Relaxed structures: P4/nmm CuMnAs(110) on Pnma NiSi(011)

1 cell of CuMnAs(110) on 1 of NiSi(011), with [1-10] along [100]; the film is strained by +3.5% and −4.3% in the plane and +0.5% along its normal. The learned potential PET-MAD placed the film on the substrate, for up to three pairs of terminations. DFT then relaxed up to 6 Å on each side of the interface, with the rest of the substrate held and the rest of the film rigid, and the same atoms of each slab alone.

The interface (10 As, 10 Cu, 10 Mn, 20 Ni and 20 Si atoms), relaxed in r2SCAN+rVV10:
70
Lattice="5.109 0 0 0 6.486 0 0 0 40.32" pbc="T T F"
Si 0.875 1.439 6.97
Si 1.681 4.678 6.962
Ni 2.554 0.145 7.694
Ni 5.108 3.39 7.693
Ni 2.486 2.756 7.939
Ni 0.07 5.998 7.933
Si 4.177 1.446 8.615
Si 3.487 4.692 8.613
Si 0.937 2.918 9.678
Si 1.618 6.159 9.677
Ni 2.607 1.607 10.411
Ni 5.057 4.851 10.411
Ni 0.027 1.036 10.738
Ni 2.529 4.28 10.741
Si 4.188 2.966 11.522
Si 3.477 6.21 11.52
Si 1.64 1.331 12.464
Si 0.914 4.574 12.464
Ni 5.068 0.033 13.24
Ni 2.595 3.276 13.24
Ni 0.041 2.69 13.59
Ni 2.513 5.933 13.59
Si 3.469 1.392 14.366
Si 4.195 4.635 14.366
Si 1.642 3.003 15.333
Si 0.925 6.24 15.329
Ni 5.079 1.687 16.096
Ni 2.588 4.93 16.119
Ni 2.507 1.121 16.424
Ni 0.048 4.352 16.435
Si 3.513 3.036 17.225
Si 4.18 6.293 17.175
Si 0.919 1.35 18.243
Si 1.622 4.535 18.245
Ni 2.62 0.018 18.879
Ni 5.025 3.279 19.031
Ni 2.56 2.624 19.203
Ni 0.003 5.865 19.153
Si 4.29 1.278 20
Si 3.329 4.688 20.028
Cu 1.105 2.845 21.247
Cu 3.663 2.918 21.494
Mn 4.928 0.651 22.507
Mn 2.501 5.111 22.532
As 2.356 1.164 22.651
As 5.075 4.602 22.656
Cu 1.162 2.883 24.003
Cu 3.712 2.883 24.014
Mn 2.423 0.668 25.274
As 4.978 1.143 25.292
As 2.445 4.628 25.296
Mn 4.999 5.103 25.272
Cu 1.157 2.884 26.624
Cu 3.711 2.884 26.624
Mn 4.988 0.681 27.965
As 2.434 1.172 27.965
As 4.988 4.597 27.965
Mn 2.434 5.088 27.965
Cu 1.157 2.884 29.307
Cu 3.711 2.884 29.307
Mn 2.434 0.681 30.649
As 4.988 1.172 30.649
As 2.434 4.597 30.649
Mn 4.988 5.088 30.649
Cu 1.157 2.884 31.991
Cu 3.711 2.884 31.991
Mn 4.988 0.681 33.333
As 2.434 1.172 33.333
As 4.988 4.597 33.333
Mn 2.434 5.088 33.333

The strained slab of P4/nmm CuMnAs(110) alone (10 As, 10 Cu and 10 Mn atoms), relaxed in r2SCAN+rVV10:
30
Lattice="5.109 0 0 0 6.486 0 0 0 25.6" pbc="T T F"
Cu 1.152 2.884 7.024
Cu 3.706 2.885 7.025
As 2.429 1.135 7.932
As 4.984 4.636 7.93
Mn 4.984 0.7 8.098
Mn 2.43 5.07 8.095
Cu 1.153 2.887 9.53
Cu 3.708 2.886 9.531
Mn 2.432 0.669 10.713
Mn 4.986 5.107 10.71
As 4.986 1.147 10.794
As 2.432 4.629 10.792
Cu 1.156 2.89 12.129
Cu 3.71 2.89 12.129
Mn 4.987 0.687 13.471
As 2.433 1.178 13.471
As 4.987 4.603 13.471
Mn 2.433 5.094 13.471
Cu 1.156 2.89 14.813
Cu 3.71 2.89 14.813
Mn 2.433 0.687 16.154
As 4.987 1.178 16.154
As 2.433 4.603 16.154
Mn 4.987 5.094 16.154
Cu 1.156 2.89 17.496
Cu 3.71 2.89 17.496
Mn 4.987 0.687 18.838
As 2.433 1.178 18.838
As 4.987 4.603 18.838
Mn 2.433 5.094 18.838

The interface (10 As, 10 Cu, 10 Mn, 20 Ni and 20 Si atoms), relaxed in r2SCAN+rVV10:
70
Lattice="5.109 0 0 0 6.486 0 0 0 40.32" pbc="T T F"
Si 0.875 1.439 6.762
Si 1.681 4.678 6.753
Ni 2.554 0.145 7.485
Ni 5.108 3.39 7.484
Ni 2.486 2.756 7.731
Ni 0.07 5.998 7.724
Si 4.177 1.446 8.407
Si 3.487 4.692 8.404
Si 0.937 2.918 9.469
Si 1.618 6.159 9.468
Ni 2.607 1.607 10.202
Ni 5.057 4.851 10.203
Ni 0.027 1.036 10.529
Ni 2.529 4.28 10.533
Si 4.188 2.966 11.314
Si 3.477 6.21 11.312
Si 1.64 1.331 12.255
Si 0.914 4.574 12.255
Ni 5.068 0.033 13.031
Ni 2.595 3.276 13.031
Ni 0.041 2.69 13.382
Ni 2.513 5.933 13.382
Si 3.469 1.392 14.158
Si 4.195 4.635 14.158
Si 1.643 3.011 15.117
Si 0.924 6.246 15.117
Ni 5.078 1.684 15.878
Ni 2.591 4.95 15.911
Ni 2.515 1.127 16.232
Ni 0.052 4.363 16.215
Si 3.501 3.059 16.965
Si 4.18 6.288 17.02
Si 0.897 1.348 17.98
Si 1.597 4.633 18.012
Ni 2.609 0.066 18.761
Ni 5.039 3.308 18.753
Ni 2.477 2.658 18.892
Ni 0.038 5.946 19.064
Si 4.189 1.439 19.675
Si 3.43 4.626 19.667
As 0.246 0.316 21.55
Mn 0.132 2.975 21.576
Mn 2.711 1.046 21.67
As 2.638 3.636 21.671
Cu 4.009 5.263 22.986
Cu 1.435 5.187 23.059
As 2.692 0.456 24.321
Mn 0.145 0.942 24.268
Mn 2.703 2.963 24.339
As 0.138 3.453 24.318
Cu 3.97 5.192 25.629
Cu 1.413 5.186 25.657
As 0.137 0.41 26.99
Mn 2.692 0.9 26.99
Mn 0.137 2.98 26.99
As 2.692 3.47 26.99
Cu 1.414 5.183 28.331
Cu 3.969 5.183 28.331
As 2.692 0.41 29.673
Mn 0.137 0.9 29.673
Mn 2.692 2.98 29.673
As 0.137 3.47 29.673
Cu 1.414 5.183 31.015
Cu 3.969 5.183 31.015
As 0.137 0.41 32.357
Mn 2.692 0.9 32.357
Mn 0.137 2.98 32.357
As 2.692 3.47 32.357
Cu 1.414 5.183 33.699
Cu 3.969 5.183 33.699

The strained slab of P4/nmm CuMnAs(110) alone (10 As, 10 Cu and 10 Mn atoms), relaxed in r2SCAN+rVV10:
30
Lattice="5.109 0 0 0 6.486 0 0 0 25.6" pbc="T T F"
As 0.141 0.303 6.738
As 2.695 3.408 6.739
Mn 2.695 0.9 6.941
Mn 0.14 2.81 6.941
Cu 1.418 5.099 8.022
Cu 3.973 5.098 8.022
Mn 0.142 0.828 9.354
Mn 2.697 2.883 9.355
As 2.697 0.317 9.512
As 0.142 3.394 9.512
Cu 1.421 5.098 10.787
Cu 3.976 5.1 10.787
As 0.146 0.326 12.129
Mn 2.701 0.817 12.129
Mn 0.146 2.896 12.129
As 2.701 3.387 12.129
Cu 1.424 5.1 13.471
Cu 3.978 5.1 13.471
As 2.701 0.326 14.813
Mn 0.146 0.817 14.813
Mn 2.701 2.896 14.813
As 0.146 3.387 14.813
Cu 1.424 5.1 16.154
Cu 3.978 5.1 16.154
As 0.146 0.326 17.496
Mn 2.701 0.817 17.496
Mn 0.146 2.896 17.496
As 2.701 3.387 17.496
Cu 1.424 5.1 18.838
Cu 3.978 5.1 18.838
